Relaxed crystal structures

Ag3Sn (Pmm2), relaxed in r2SCAN:
{"group": "Pmm2", "cell": {"a": 3.108, "b": 4.724, "c": 5.191}, "sites": [["Sn", "1a", 0, 0, 0], ["Ag", "1c", 0.5, 0, 0.4983], ["Ag", "1b", 0, 0.5, 0.3369], ["Ag", "1d", 0.5, 0.5, 0.8214]]}

Na2AgSn (F-43m), relaxed in r2SCAN:
{"group": "F-43m", "cell": {"a": 7.077}, "sites": [["Na", "4a", 0, 0, 0], ["Na", "4c", 0.25, 0.25, 0.25], ["Ag", "4b", 0.5, 0.5, 0.5], ["Sn", "4d", 0.75, 0.75, 0.75]]}

Na3Sn (Fm-3m), relaxed in r2SCAN:
{"group": "Fm-3m", "cell": {"a": 7.616}, "sites": [["Sn", "4a", 0, 0, 0], ["Na", "4b", 0.5, 0.5, 0.5], ["Na", "8c", 0.25, 0.25, 0.25]]}

Na2AgSn (R3m), relaxed in r2SCAN:
{"group": "R3m", "cell": {"a": 4.831, "c": 14.84}, "sites": [["Sn", "3a", 0, 0, 0], ["Ag", "3a", 0, 0, 0.3247], ["Na", "3a", 0, 0, 0.5459], ["Na", "3a", 0, 0, 0.772]]}

NaLiAgSn (F-43m), relaxed in r2SCAN:
{"group": "F-43m", "cell": {"a": 6.81}, "sites": [["Li", "4a", 0, 0, 0], ["Na", "4c", 0.25, 0.25, 0.25], ["Ag", "4b", 0.5, 0.5, 0.5], ["Sn", "4d", 0.75, 0.75, 0.75]]}

NaAg2Sn (Fm-3m), relaxed in r2SCAN:
{"group": "Fm-3m", "cell": {"a": 6.844}, "sites": [["Na", "4a", 0, 0, 0], ["Ag", "8c", 0.25, 0.25, 0.25], ["Sn", "4b", 0.5, 0.5, 0.5]]}

Ag3Sn (Pm-3m), relaxed in r2SCAN:
{"group": "Pm-3m", "cell": {"a": 4.227}, "sites": [["Sn", "1a", 0, 0, 0], ["Ag", "3c", 0, 0.5, 0.5]]}

LiAg2Sn (P4/mmm), relaxed in r2SCAN:
{"group": "P4/mmm", "cell": {"a": 4.237, "c": 4.056}, "sites": [["Sn", "1a", 0, 0, 0], ["Li", "1c", 0.5, 0.5, 0], ["Ag", "2e", 0, 0.5, 0.5]]}

Na3Sn (Immm), relaxed in r2SCAN:
{"group": "Immm", "cell": {"a": 4.655, "b": 5.004, "c": 9.468}, "sites": [["Na", "2a", 0, 0, 0], ["Na", "4j", 0.5, 0, 0.2497], ["Sn", "2c", 0.5, 0.5, 0]]}
